Relaxed structures from a DFT study of a Si vacancy near the interface of HfO2 on Si(001)

They can include metastable forms and reference structures, such as a clean host or a free molecule. Learned potentials proposed many of the starting structures, and made any amorphous part.

A periodic cell (H4Hf39O90Si103, charge -1, net moment 1 μB), relaxed in r2SCAN:
236
Lattice="10.8885 0 0 0 10.8885 0 -0.3885 -0.5417 31.6355" pbc="T T T"
O 1.31 9.377 0.145
O 1.17 4.175 0.256
Si 7.621 8.401 0.394
Si 0.132 10.501 0.39
Si 5.333 10.715 0.416
Si 2.376 3.095 0.555
Si 10.84 5.211 0.633
Si 7.413 3.197 0.735
Si 5.806 4.996 0.722
Si 2.363 8.244 0.691
Si 1.197 1.341 1.677
Si 9.299 9.51 1.699
Si 6.495 1.357 1.835
Si 3.942 4.144 1.929
Si 9.273 4.056 1.915
Si 6.663 6.822 1.898
Si 3.897 9.529 1.879
Si 1.099 6.776 1.961
Si 7.98 0.016 3.114
Si 10.691 2.638 3.144
Si 2.52 0.051 3.176
Si 5.253 8.158 3.232
Si 10.599 8.184 3.208
Si 5.185 2.691 3.282
Si 2.549 5.483 3.274
Si 8.023 5.501 3.295
Si 9.316 1.348 4.547
Si 1.148 4.059 4.533
Si 1.125 9.564 4.527
Si 6.63 9.556 4.535
Si 3.836 1.358 4.634
Si 6.594 4.101 4.578
Si 3.873 6.85 4.63
Si 9.346 6.841 4.661
Si 5.255 0.004 5.931
Si 10.664 0.01 5.929
Si 7.97 2.735 5.92
Si 10.72 5.441 5.944
Si 2.49 8.22 5.935
Si 2.482 2.744 5.955
Si 5.233 5.462 5.957
Si 7.953 8.21 5.953
Si 1.121 1.386 7.299
Si 6.602 1.381 7.303
Si 3.853 4.108 7.315
Si 9.325 4.098 7.293
Si 1.169 6.826 7.312
Si 6.595 6.844 7.301
Si 3.876 9.557 7.302
Si 9.316 9.553 7.321
Si 2.513 0.049 8.64
Si 7.963 5.482 8.64
Si 7.956 0.026 8.686
Si 5.221 2.742 8.66
Si 10.674 2.75 8.674
Si 2.522 5.482 8.699
Si 5.227 8.187 8.67
Si 10.679 8.187 8.668
Si 3.841 1.401 10.043
Si 9.317 1.396 10.042
Si 1.138 4.117 10.049
Si 6.569 4.149 9.99
Si 9.313 6.828 10.031
Si 1.168 9.574 9.997
Si 6.571 9.556 10.047
Si 3.895 6.84 10.068
Si 7.929 2.804 11.326
Si 5.183 0.028 11.401
Si 10.719 0.039 11.378
Si 2.504 2.777 11.434
Si 5.242 5.463 11.441
Si 10.68 5.487 11.409
Si 2.535 8.248 11.374
Si 7.926 8.161 11.391
Si 6.529 1.485 12.659
Si 9.254 4.138 12.731
Si 1.202 6.878 12.711
Si 9.35 9.523 12.665
Si 1.158 1.405 12.804
Si 3.846 4.139 12.84
Si 6.599 6.804 12.831
Si 3.855 9.565 12.833
Si 7.951 0.096 13.833
Si 10.653 2.838 14.081
Si 10.676 8.155 14.058
Si 2.49 0.051 14.216
Si 5.227 2.768 14.174
Si 8.007 5.483 14.218
Si 2.518 5.583 14.189
Si 5.181 8.128 14.182
Si 6.694 9.603 15.182
Si 9.226 1.398 15.287
Si 0.776 4.532 15.394
Si 9.671 6.59 15.519
Si 1.178 9.433 15.477
Si 3.921 1.372 15.613
Si 6.585 4.115 15.592
Si 3.823 6.897 15.756
Si 8.235 8.29 16.369
Si 10.375 -0.22 16.494
O 1.551 3.737 16.664
Si 5.601 0.039 16.771
Si 7.686 2.391 16.771
Si 2.937 2.992 17.078
Si 5.122 5.282 17.089
Si 2.122 7.974 17.086
O 9.229 9.536 17.161
O 6.657 1.196 17.321
O 7.088 7.685 17.335
H 2.948 9.176 17.625
O 4.064 4.074 17.651
O 10.638 0.504 17.986
H 8.387 2.933 17.967
O 5.206 9.967 18.081
O 2.618 2.248 18.511
O 5.782 5.803 18.523
Hf 6.034 7.986 18.992
Hf 9.301 10.223 19.212
O 7.775 8.993 19.435
Hf 0.984 1.452 19.464
O 3.937 7.81 19.576
Hf 3.658 9.905 19.61
O 1.674 10.354 19.57
O 8.718 6.092 19.694
O 10.606 2.966 19.795
O 8.136 0.862 19.876
O 6.011 3.078 19.879
O 4.408 0.953 20.1
Hf 4.029 3.075 20.144
O 10.18 8.745 20.229
Hf 9.979 4.817 20.446
Hf 6.783 4.927 20.363
O 2.562 4.462 20.483
O 5.464 9.559 20.644
O 6.638 7.08 20.694
O 10.503 0.386 20.755
Hf 6.317 0.591 20.791
O 8.44 3.727 20.898
O 4.849 5.034 21.043
O 2.075 1.882 21.123
Hf 3.325 6.53 21.086
Hf 8.48 7.835 21.104
Hf 9.185 1.891 21.438
Hf 0.894 9.568 21.43
O 0.594 5.286 21.633
O 1.556 7.645 21.583
O 2.968 9.982 21.601
O 7.585 9.882 21.884
O 7.265 1.797 22.162
O 4.087 2.83 22.236
O 9.251 6.171 22.235
Hf 1.789 3.718 22.297
O 4.458 7.526 22.309
O -0.194 2.808 22.541
O 6.901 4.961 22.469
O 5.266 0.32 22.683
Hf 3.252 0.791 22.669
Hf 5.698 8.967 22.747
O 10.132 8.643 22.76
O 3.093 5.368 22.95
Hf 0.251 6.755 23.019
Hf 5.063 4.486 23.205
O 7.502 7.887 23.184
O 1.05 -0.338 23.264
O 9.265 0.719 23.341
O 2.1 2.157 23.701
Hf 8.628 9.709 23.701
Hf 7.863 5.96 23.975
Hf 0.257 1.44 24.07
Hf 6.743 1.418 24.081
O 0.915 5 24.103
O 6.075 3.22 24.383
O 1.673 7.676 24.353
O 3.311 -0.337 24.46
O 5.777 5.935 24.528
O 6.722 10.274 24.476
O 4.989 8.517 24.741
O 9.935 6.62 24.778
Hf 2.661 5.922 24.966
O 3.698 4.171 25.12
O 8.575 4.39 25.183
Hf 1.674 9.543 25.251
O 5.103 1.294 25.542
O 0.27 2.82 25.528
O 8.009 1.466 25.722
O 8.937 9.586 25.672
O 0.746 0.367 25.788
Hf 10.543 4.765 25.752
O 7.682 7.024 25.804
Hf 4.791 10.219 25.864
Hf 5.71 7.201 26.107
Hf 4.372 2.92 26.448
O 3.692 6.788 26.501
O 1.433 5.626 26.561
Hf 9.439 7.735 26.551
O 0.378 8.656 26.727
Hf 7.796 3.249 26.792
O 3.071 9.453 26.777
O 5.933 4.135 26.892
O 6.243 9.152 27.039
Hf 8.018 -0.176 27.267
O 9.77 3.338 27.331
Hf 0.475 1.791 27.353
O 2.503 2.656 27.363
O 9.902 5.952 27.481
O 9.82 0.456 27.843
O 4.507 0.307 27.91
O 7.091 1.657 27.964
Hf 2.351 6.643 28.126
O 6.152 6.691 28.116
O 8.91 8.857 28.184
O 1.436 0.19 28.541
O 7.836 4.281 28.713
O 3.679 5.252 28.689
Hf -0.065 9.689 28.693
O 4.742 2.913 28.778
Hf 3.136 9.91 28.799
Hf 5.868 4.844 28.878
Hf 10.075 4.592 29.002
O 1.652 8.444 29.003
O 0.513 2.949 29.085
O 6.956 -0.476 29.166
Hf 2.485 3.603 29.171
O 1.197 5.346 29.179
O 4.385 8.409 29.217
Hf 6.371 8.451 29.177
Hf 5.657 1.129 29.263
O 7.496 7.371 30.506
O 10.188 10.241 30.497
O 4.414 -0.054 30.609
O 2.756 2.43 30.758
O 5.38 4.872 30.79
H 7.217 2.316 30.881
O 9.753 5.12 30.883
H 2.632 7.019 31.175
O 6.064 9.026 31.566

A periodic cell (H4Hf39O90Si103, charge -4), relaxed in r2SCAN:
236
Lattice="10.8885 0 0 0 10.8885 0 -0.3885 -0.5417 31.6355" pbc="T T T"
O 1.253 9.315 0.137
O 1.143 4.134 0.249
Si 7.57 8.357 0.399
Si 0.112 10.475 0.411
Si 5.283 10.674 0.423
Si 2.362 3.071 0.565
Si 5.768 4.965 0.734
Si 10.827 5.18 0.66
Si 2.319 8.206 0.72
Si 7.356 3.161 0.753
Si 1.182 1.308 1.688
Si 9.256 9.471 1.687
Si 6.447 1.306 1.835
Si 9.238 4.019 1.91
Si 3.911 4.113 1.948
Si 6.624 6.784 1.909
Si 3.853 9.497 1.893
Si 1.069 6.735 1.998
Si 7.949 -0.025 3.101
Si 10.643 2.586 3.134
Si 2.484 0.015 3.185
Si 5.194 8.103 3.23
Si 10.537 8.139 3.203
Si 5.138 2.632 3.278
Si 2.518 5.443 3.292
Si 7.985 5.461 3.289
Si 1.1 4.006 4.541
Si 1.073 9.517 4.531
Si 6.584 9.509 4.528
Si 9.276 1.299 4.562
Si 6.552 4.048 4.576
Si 3.794 1.309 4.656
Si 3.83 6.802 4.663
Si 9.296 6.798 4.677
Si 5.202 -0.049 5.934
Si 10.61 -0.036 5.938
Si 7.927 2.67 5.922
Si 10.659 5.39 5.947
Si 2.435 8.159 5.943
Si 2.438 2.684 5.964
Si 5.182 5.41 5.965
Si 7.902 8.155 5.954
Si 1.073 1.328 7.311
Si 6.549 1.326 7.31
Si 3.809 4.048 7.327
Si 9.256 4.048 7.301
Si 1.117 6.76 7.323
Si 6.542 6.791 7.312
Si 3.82 9.497 7.307
Si 9.267 9.493 7.326
Si 2.462 -0.017 8.651
Si 7.908 -0.027 8.68
Si 5.166 2.673 8.682
Si 10.615 2.701 8.666
Si 2.472 5.414 8.706
Si 7.884 5.421 8.663
Si 5.157 8.115 8.672
Si 10.616 8.11 8.674
Si 9.262 1.354 10.035
Si 1.12 9.488 10.012
Si 6.511 9.494 10.036
Si 3.78 1.335 10.068
Si 1.086 4.048 10.07
Si 6.488 4.084 10.053
Si 9.259 6.743 10.051
Si 3.836 6.763 10.09
Si 10.675 -0.001 11.348
Si 5.141 -0.035 11.409
Si 7.911 2.762 11.359
Si 10.629 5.412 11.444
Si 2.467 8.139 11.405
Si 7.843 8.078 11.371
Si 2.419 2.679 11.467
Si 5.093 5.358 11.525
Si 9.241 9.518 12.576
Si 6.464 1.463 12.658
Si 1.042 1.351 12.85
Si 9.319 3.989 12.812
Si 1.175 6.749 12.792
Si 6.529 6.71 12.831
Si 3.81 9.473 12.826
Si 3.628 4.049 12.981
Si 7.898 0.071 13.814
Si 10.616 8.188 13.921
Si 2.503 0.023 14.192
Si 5.144 2.703 14.2
Si 7.966 5.363 14.18
Si 5.143 8.046 14.199
Si -0.086 2.87 14.287
Si 2.216 5.368 14.544
Si 6.663 9.553 15.139
Si 9.244 1.353 15.213
Si 9.514 6.716 15.376
Si 1.108 9.425 15.384
Si 6.577 4.021 15.601
Si 3.88 1.318 15.67
Si 3.893 6.688 15.751
Si 0.585 5.832 16.443
Si 8.186 8.341 16.382
Si 10.344 -0.241 16.48
Si 5.558 -0.025 16.726
Si 7.691 2.268 16.727
Si 2.018 7.717 16.722
Si 2.92 3.242 16.971
Si 5.243 5.203 17.191
O 9.209 9.523 17.173
O 6.641 1.099 17.321
O 7.074 7.694 17.346
H 8.385 2.831 17.918
O 4.282 3.973 17.867
O 0.18 5.152 17.894
O -0.219 0.446 17.971
O 5.084 9.882 18.004
H 2.071 8.232 18.116
O 2.505 2.418 18.414
O 5.939 5.795 18.578
Hf 6.081 8.018 19.022
Hf 9.312 10.256 19.246
Hf 1.099 1.389 19.389
O 7.807 9.01 19.432
O 1.767 10.308 19.536
O 4.002 7.884 19.583
O -0.208 2.832 19.746
Hf 10.277 4.863 19.738
Hf 3.771 9.992 19.691
O 8.795 6.21 19.797
O 8.163 0.913 19.852
O 4.393 1.07 19.968
Hf 4.007 3.19 20.038
O 6.063 3.018 20.068
O 10.228 8.776 20.237
Hf 6.94 4.994 20.409
O 8.632 3.825 20.511
O 2.56 4.58 20.454
O 5.564 9.744 20.647
O 6.67 7.133 20.745
O 10.559 0.394 20.758
Hf 6.333 0.953 20.754
O 4.905 5.095 21.01
O 2.12 1.957 21.064
Hf 3.427 6.617 21.115
Hf 8.528 7.869 21.144
Hf 9.313 2.069 21.289
O 0.386 5.263 21.431
Hf 0.93 9.594 21.449
O 1.586 7.647 21.553
O 3.014 10.091 21.641
O 7.704 9.917 21.904
O 7.444 1.981 22.151
O 4.074 2.93 22.184
Hf 1.742 3.798 22.218
O 4.518 7.667 22.312
O 9.196 6.332 22.417
O -0.159 2.825 22.54
O 6.981 4.94 22.467
O 5.352 0.544 22.634
Hf 3.308 0.929 22.675
Hf 5.791 9.125 22.733
O 10.209 8.701 22.772
O 3.095 5.439 22.912
Hf 0.223 6.732 22.941
Hf 5.086 4.52 23.163
O 1.068 -0.297 23.283
O 7.486 7.969 23.256
O 9.264 0.781 23.461
O 2.108 2.251 23.656
Hf 8.696 9.753 23.708
O 0.914 5.036 24.02
Hf 7.893 6.011 24.002
Hf 0.275 1.48 24.067
Hf 6.901 1.496 24.056
O 6.066 3.236 24.323
O 1.697 7.723 24.314
O 3.372 -0.226 24.444
O 6.731 10.368 24.418
O 5.788 5.986 24.497
O 5.032 8.599 24.739
O 10.001 6.657 24.821
Hf 2.676 5.987 24.926
O 3.727 4.231 25.084
O 8.598 4.419 25.221
Hf 1.718 9.589 25.22
O 0.305 2.867 25.523
O 5.199 1.361 25.601
O 8.89 9.61 25.707
O 0.808 0.422 25.789
O 8.034 1.506 25.795
Hf -0.314 4.812 25.754
O 7.715 7.039 25.842
Hf 4.834 10.293 25.864
Hf 5.738 7.262 26.078
Hf 4.416 2.988 26.42
O 1.476 5.668 26.532
O 3.72 6.841 26.459
Hf 9.484 7.777 26.555
O 0.401 8.733 26.674
O 3.103 9.517 26.75
Hf 7.855 3.273 26.862
O 5.991 4.152 26.901
O 6.262 9.191 27.049
Hf 8.049 -0.159 27.326
Hf 0.526 1.828 27.347
O 2.555 2.684 27.354
O 9.836 3.389 27.351
O 9.957 5.997 27.502
O 4.555 0.315 27.937
O 9.867 0.498 27.85
O 7.159 1.679 28.06
Hf 2.439 6.689 28.118
O 6.16 6.712 28.102
O 8.975 8.896 28.208
O 1.478 0.229 28.548
O 3.744 5.26 28.633
O 7.88 4.316 28.741
Hf -0.033 9.728 28.711
O 4.783 2.926 28.792
Hf 3.156 9.946 28.791
Hf 5.909 4.871 28.9
Hf 10.166 4.638 29.021
O 1.653 8.472 28.97
O 0.582 2.982 29.083
O 4.309 8.332 29.14
O 6.961 -0.492 29.2
Hf 2.555 3.617 29.175
O 1.278 5.379 29.171
Hf 6.31 8.449 29.2
Hf 5.691 1.145 29.309
O 7.435 7.331 30.494
O 10.214 10.27 30.508
O 4.388 -0.113 30.58
O 2.767 2.438 30.766
O 5.35 4.864 30.795
H 7.157 2.271 30.887
O 9.795 5.135 30.89
H 2.587 6.987 31.197
O 5.994 8.968 31.521

A periodic cell (H4Hf39O90Si103, charge -4), relaxed in r2SCAN:
236
Lattice="10.8885 0 0 0 10.8885 0 -0.3885 -0.5417 31.6355" pbc="T T T"
O 1.244 9.31 0.128
O 1.14 4.127 0.236
Si 7.559 8.351 0.394
Si 0.108 10.474 0.412
Si 5.271 10.667 0.423
Si 2.361 3.065 0.555
Si 7.348 3.153 0.741
Si 5.763 4.956 0.729
Si 10.826 5.171 0.657
Si 2.31 8.202 0.713
Si 1.181 1.303 1.686
Si 9.249 9.463 1.679
Si 6.444 1.296 1.826
Si 9.233 4.006 1.9
Si 3.908 4.102 1.942
Si 6.62 6.774 1.903
Si 3.847 9.486 1.889
Si 1.065 6.729 1.993
Si 7.945 -0.034 3.096
Si 10.637 2.577 3.132
Si 2.482 0.005 3.183
Si 5.188 8.09 3.225
Si 10.53 8.129 3.2
Si 5.137 2.622 3.274
Si 2.515 5.436 3.285
Si 7.98 5.447 3.283
Si 1.099 3.997 4.537
Si 1.072 9.505 4.531
Si 6.581 9.496 4.525
Si 9.274 1.285 4.564
Si 6.551 4.036 4.578
Si 3.795 1.296 4.655
Si 3.826 6.787 4.662
Si 9.292 6.782 4.675
Si 5.199 -0.068 5.943
Si 10.612 -0.049 5.945
Si 7.925 2.658 5.932
Si 2.439 2.676 5.965
Si 5.177 5.393 5.972
Si 10.656 5.375 5.955
Si 2.431 8.143 5.951
Si 7.894 8.14 5.961
Si 1.077 1.32 7.312
Si 6.547 1.31 7.318
Si 3.811 4.031 7.34
Si 9.251 4.038 7.312
Si 1.114 6.743 7.333
Si 6.531 6.774 7.318
Si 3.817 9.478 7.316
Si 9.267 9.476 7.328
Si 2.457 -0.03 8.658
Si 7.907 -0.048 8.689
Si 5.17 2.654 8.704
Si 10.625 2.696 8.68
Si 2.474 5.396 8.722
Si 7.87 5.404 8.677
Si 5.147 8.091 8.694
Si 10.611 8.093 8.687
Si 9.27 1.336 10.035
Si 1.129 9.465 10.017
Si 6.514 9.469 10.047
Si 3.781 1.308 10.084
Si 1.087 4.044 10.096
Si 6.483 4.065 10.088
Si 3.821 6.743 10.125
Si 9.257 6.713 10.06
Si 10.67 -0.033 11.346
Si 5.138 -0.073 11.425
Si 7.937 2.745 11.373
Si 2.412 8.089 11.436
Si 7.844 8.051 11.385
Si 2.43 2.664 11.484
Si 10.66 5.441 11.47
Si 5.061 5.32 11.574
Si 6.493 1.42 12.647
Si 9.245 9.49 12.589
Si 1.062 1.305 12.829
Si 9.359 3.985 12.813
Si 6.535 6.666 12.838
Si 3.808 9.408 12.826
Si 1.239 6.656 12.885
Si 3.603 3.992 13.066
Si 7.899 0.028 13.825
Si 10.653 8.152 13.895
Si 2.508 -0.025 14.18
Si 5.204 2.666 14.189
Si 7.991 5.331 14.189
Si 5.118 7.956 14.215
Si -0.049 2.816 14.273
Si 2.311 4.745 15.118
Si 6.674 9.471 15.139
Si 9.251 1.327 15.216
Si 9.547 6.696 15.357
Si 1.106 9.41 15.385
Si 3.971 1.222 15.621
Si 6.601 3.998 15.617
Si 3.883 6.583 15.803
Si 8.209 8.284 16.395
Si 10.339 -0.269 16.479
Si 0.576 5.843 16.503
Si 5.617 -0.089 16.728
Si 7.714 2.244 16.735
Si 2.027 7.707 16.707
Si 3.104 3.09 16.833
Si 5.259 5.192 17.208
O 9.212 9.491 17.179
O 6.678 1.054 17.322
O 7.107 7.628 17.369
O 4.272 3.918 17.828
H 8.408 2.792 17.933
O 10.637 0.441 17.968
O 0.148 5.21 17.97
O 5.116 9.84 18.006
H 2.07 8.201 18.11
O 2.316 2.477 18.174
O 5.928 5.749 18.619
Hf 6.074 8.004 19.009
Hf 9.29 10.263 19.244
Hf 1.079 1.43 19.333
O 7.783 9.017 19.426
O 1.768 10.35 19.508
O 3.999 7.902 19.588
O -0.237 2.846 19.748
Hf 3.769 10.016 19.67
Hf 10.244 4.88 19.778
O 8.749 6.214 19.82
O 8.142 0.92 19.865
O 4.385 1.109 19.87
O 6.052 3.04 20.087
Hf 4.006 3.229 20.075
O 10.206 8.792 20.248
O 2.56 4.625 20.436
Hf 6.936 5.009 20.437
O 8.61 3.827 20.548
O 10.558 0.413 20.735
Hf 6.308 0.981 20.746
O 5.546 9.789 20.655
O 6.64 7.159 20.765
O 2.148 2.025 20.986
O 4.895 5.109 21.037
Hf 3.413 6.652 21.119
Hf 8.498 7.894 21.157
Hf 9.301 2.064 21.301
O 0.386 5.295 21.445
Hf 0.922 9.631 21.429
O 1.579 7.68 21.55
O 3.007 10.123 21.612
O 7.706 9.913 21.896
O 7.423 1.985 22.164
O 4.072 2.944 22.186
Hf 1.731 3.832 22.205
O 4.497 7.698 22.326
O 9.192 6.365 22.423
O -0.16 2.851 22.525
O 6.973 4.951 22.496
O 5.322 0.565 22.627
Hf 3.28 0.934 22.685
Hf 5.783 9.148 22.731
O 10.222 8.743 22.794
O 3.079 5.462 22.911
Hf 0.219 6.771 22.948
O 1.098 -0.236 23.247
Hf 5.067 4.55 23.181
O 7.479 7.989 23.268
O 9.28 0.796 23.431
O 2.096 2.29 23.631
Hf 8.689 9.779 23.711
O 0.903 5.068 24.024
Hf 7.891 6.035 24.013
Hf 0.27 1.514 24.058
Hf 6.871 1.519 24.067
O 1.692 7.753 24.313
O 3.366 -0.201 24.448
O 6.017 3.251 24.355
O 6.725 10.392 24.4
O 5.782 6.01 24.505
O 5.029 8.623 24.745
O 9.995 6.685 24.827
Hf 2.663 6.016 24.933
O 3.713 4.265 25.083
O 8.595 4.439 25.227
Hf 1.708 9.612 25.224
O 0.309 2.895 25.519
O 5.197 1.365 25.617
O 8.873 9.63 25.71
O 0.793 0.445 25.772
O 8.031 1.53 25.783
Hf -0.314 4.839 25.758
O 7.711 7.056 25.853
Hf 4.82 10.305 25.88
Hf 5.735 7.284 26.085
Hf 4.43 3.019 26.404
O 1.473 5.7 26.541
O 3.717 6.868 26.46
Hf 9.479 7.798 26.561
O 0.39 8.765 26.668
O 3.084 9.54 26.751
Hf 7.861 3.289 26.871
O 6.002 4.176 26.903
O 6.253 9.208 27.054
Hf 8.045 -0.145 27.334
Hf 0.529 1.85 27.341
O 2.566 2.701 27.341
O 9.843 3.411 27.351
O 9.955 6.021 27.509
O 9.863 0.524 27.846
O 4.55 0.315 27.949
O 7.153 1.688 28.055
Hf 2.46 6.716 28.134
O 6.157 6.729 28.106
O 8.973 8.922 28.211
O 1.475 0.251 28.541
O 3.756 5.269 28.622
O 7.883 4.325 28.746
Hf -0.04 9.753 28.713
O 4.789 2.937 28.785
Hf 3.144 9.965 28.806
Hf 5.917 4.887 28.906
Hf 10.185 4.658 29.023
O 1.636 8.494 28.97
O 0.595 3 29.073
O 4.273 8.317 29.115
O 6.954 -0.483 29.206
Hf 2.57 3.627 29.167
O 1.293 5.396 29.175
Hf 6.284 8.461 29.21
Hf 5.689 1.157 29.315
O 7.419 7.33 30.484
O 10.213 10.287 30.511
O 4.374 -0.126 30.572
O 2.77 2.438 30.755
O 5.335 4.867 30.793
H 7.159 2.254 30.875
O 9.796 5.139 30.889
H 2.578 6.985 31.187
O 5.973 8.956 31.503

A periodic cell (H4Hf39O90Si103, charge -3, net moment 1 μB), relaxed in r2SCAN:
236
Lattice="10.8885 0 0 0 10.8885 0 -0.3885 -0.5417 31.6355" pbc="T T T"
O 1.247 9.313 0.149
O 1.132 4.129 0.261
Si 7.57 8.364 0.398
Si 0.109 10.477 0.407
Si 5.285 10.685 0.423
Si 2.359 3.072 0.557
Si 5.763 4.97 0.732
Si 10.82 5.181 0.656
Si 2.316 8.204 0.718
Si 7.358 3.164 0.756
Si 1.179 1.307 1.689
Si 9.255 9.476 1.693
Si 6.448 1.312 1.846
Si 9.235 4.021 1.917
Si 6.62 6.787 1.912
Si 3.852 9.496 1.891
Si 3.905 4.111 1.951
Si 1.063 6.734 1.998
Si 7.939 -0.031 3.116
Si 10.643 2.587 3.143
Si 2.479 0.009 3.191
Si 5.194 8.106 3.239
Si 10.537 8.139 3.212
Si 5.134 2.636 3.29
Si 2.505 5.436 3.3
Si 7.978 5.458 3.299
Si 1.073 9.512 4.539
Si 6.58 9.503 4.545
Si 9.273 1.295 4.563
Si 1.094 4.002 4.554
Si 6.549 4.046 4.587
Si 3.791 1.303 4.659
Si 3.825 6.796 4.659
Si 9.293 6.793 4.681
Si 5.197 -0.059 5.95
Si 10.61 -0.044 5.945
Si 7.921 2.668 5.934
Si 2.435 2.681 5.973
Si 5.176 5.4 5.972
Si 10.649 5.383 5.964
Si 7.893 8.146 5.97
Si 2.429 8.153 5.953
Si 1.071 1.327 7.318
Si 6.547 1.317 7.322
Si 3.808 4.038 7.343
Si 9.243 4.044 7.325
Si 1.112 6.75 7.337
Si 6.528 6.777 7.323
Si 3.813 9.488 7.322
Si 9.265 9.484 7.334
Si 2.449 -0.025 8.663
Si 7.904 -0.043 8.694
Si 5.166 2.662 8.704
Si 10.622 2.702 8.684
Si 2.47 5.401 8.726
Si 7.857 5.407 8.691
Si 5.145 8.098 8.695
Si 10.61 8.099 8.688
Si 9.267 1.343 10.035
Si 1.123 9.47 10.017
Si 6.51 9.471 10.045
Si 3.78 1.315 10.081
Si 1.084 4.048 10.095
Si 6.466 4.066 10.097
Si 9.255 6.717 10.058
Si 3.817 6.752 10.123
Si 10.665 -0.03 11.348
Si 5.135 -0.071 11.423
Si 7.932 2.75 11.374
Si 2.411 8.098 11.434
Si 7.841 8.055 11.385
Si 2.423 2.667 11.487
Si 10.656 5.443 11.468
Si 5.048 5.334 11.586
Si 6.495 1.417 12.644
Si 9.245 9.491 12.591
Si 1.056 1.306 12.833
Si 9.355 3.989 12.813
Si 6.533 6.674 12.844
Si 3.806 9.412 12.828
Si 1.236 6.66 12.875
Si 3.603 3.981 13.083
Si 7.903 0.03 13.825
Si 10.654 8.152 13.889
Si 2.506 -0.024 14.181
Si 5.213 2.66 14.19
Si 7.986 5.332 14.188
Si 5.121 7.967 14.217
Si -0.052 2.821 14.272
Si 2.329 4.748 15.113
Si 6.677 9.478 15.14
Si 9.252 1.329 15.218
Si 9.54 6.702 15.349
Si 1.104 9.408 15.38
Si 3.976 1.22 15.616
Si 6.603 3.997 15.617
Si 3.89 6.588 15.799
Si 8.205 8.287 16.397
Si 10.339 -0.269 16.48
Si 0.569 5.846 16.49
Si 5.618 -0.087 16.732
Si 7.716 2.246 16.739
Si 2.03 7.708 16.703
Si 3.107 3.083 16.829
Si 5.259 5.19 17.209
O 9.211 9.491 17.173
O 6.677 1.058 17.32
O 7.101 7.626 17.363
O 4.267 3.918 17.82
H 8.41 2.798 17.935
O 0.16 5.197 17.95
O 10.64 0.437 17.965
O 5.114 9.839 18.002
H 2.07 8.2 18.105
O 2.307 2.469 18.153
O 5.929 5.746 18.616
Hf 6.076 8.002 19.013
Hf 9.295 10.26 19.244
Hf 1.084 1.425 19.333
O 7.787 9.013 19.421
O 1.77 10.344 19.504
O 4 7.897 19.582
O -0.233 2.842 19.743
Hf 3.77 10.012 19.671
Hf 10.25 4.875 19.768
O 8.757 6.211 19.809
O 8.146 0.918 19.858
O 4.39 1.104 19.865
O 6.06 3.036 20.079
Hf 4.015 3.225 20.083
O 10.212 8.786 20.241
O 2.564 4.619 20.433
Hf 6.942 5.003 20.435
O 8.618 3.826 20.543
O 5.55 9.78 20.649
O 10.562 0.409 20.733
Hf 6.314 0.973 20.74
O 6.646 7.152 20.761
O 2.155 2.021 20.982
O 4.899 5.101 21.035
Hf 3.415 6.644 21.116
Hf 8.505 7.889 21.152
Hf 9.303 2.062 21.297
O 0.386 5.288 21.437
Hf 0.923 9.623 21.427
O 1.582 7.673 21.548
O 3.008 10.12 21.61
O 7.709 9.91 21.891
O 7.424 1.982 22.156
O 4.083 2.933 22.187
Hf 1.729 3.825 22.201
O 4.5 7.693 22.32
O 9.192 6.358 22.416
O -0.158 2.843 22.523
O 6.975 4.946 22.491
O 5.327 0.555 22.624
Hf 3.285 0.928 22.684
Hf 5.786 9.14 22.726
O 10.22 8.735 22.784
O 3.082 5.453 22.907
Hf 0.218 6.764 22.942
Hf 5.073 4.54 23.179
O 1.094 -0.251 23.25
O 7.482 7.985 23.264
O 9.276 0.793 23.43
O 2.096 2.281 23.626
Hf 8.692 9.773 23.706
O 0.903 5.06 24.018
Hf 7.89 6.032 24.006
Hf 0.27 1.504 24.055
Hf 6.875 1.513 24.057
O 1.69 7.745 24.314
O 3.365 -0.211 24.446
O 6.035 3.25 24.356
O 6.726 10.385 24.402
O 5.778 6.005 24.5
O 5.028 8.615 24.741
O 9.993 6.678 24.822
Hf 2.664 6.007 24.922
O 3.713 4.252 25.077
O 8.594 4.434 25.218
Hf 1.711 9.604 25.222
O 0.307 2.885 25.517
O 5.192 1.362 25.603
Hf 10.569 4.827 25.748
O 8.884 9.624 25.705
O 0.793 0.435 25.773
O 8.031 1.522 25.78
O 7.706 7.049 25.849
Hf 4.827 10.3 25.87
Hf 5.729 7.275 26.079
Hf 4.421 3.008 26.401
O 1.467 5.683 26.53
O 3.711 6.856 26.46
Hf 9.474 7.789 26.555
O 0.394 8.749 26.681
O 3.093 9.528 26.751
Hf 7.851 3.288 26.854
O 5.988 4.173 26.901
O 6.261 9.207 27.048
Hf 8.047 -0.143 27.32
Hf 0.524 1.842 27.339
O 2.558 2.697 27.341
O 9.832 3.399 27.345
O 9.952 6.009 27.501
O 9.864 0.512 27.845
O 4.548 0.322 27.939
O 7.151 1.693 28.047
Hf 2.424 6.696 28.114
O 6.155 6.727 28.103
O 8.964 8.91 28.208
O 1.474 0.241 28.541
O 3.738 5.277 28.636
O 7.875 4.326 28.738
Hf -0.036 9.74 28.7
O 4.778 2.94 28.786
Hf 3.151 9.956 28.793
Hf 5.906 4.885 28.896
Hf 10.16 4.645 29.014
O 1.654 8.482 28.973
O 0.582 2.991 29.075
O 6.959 -0.473 29.202
Hf 2.557 3.625 29.163
O 1.272 5.385 29.17
O 4.324 8.363 29.156
Hf 6.32 8.465 29.192
Hf 5.685 1.158 29.298
O 7.433 7.34 30.497
O 10.215 10.272 30.507
O 4.389 -0.089 30.594
O 2.764 2.449 30.762
O 5.347 4.862 30.796
H 7.161 2.28 30.895
O 9.786 5.133 30.889
H 2.584 6.981 31.197
O 6.002 8.984 31.543
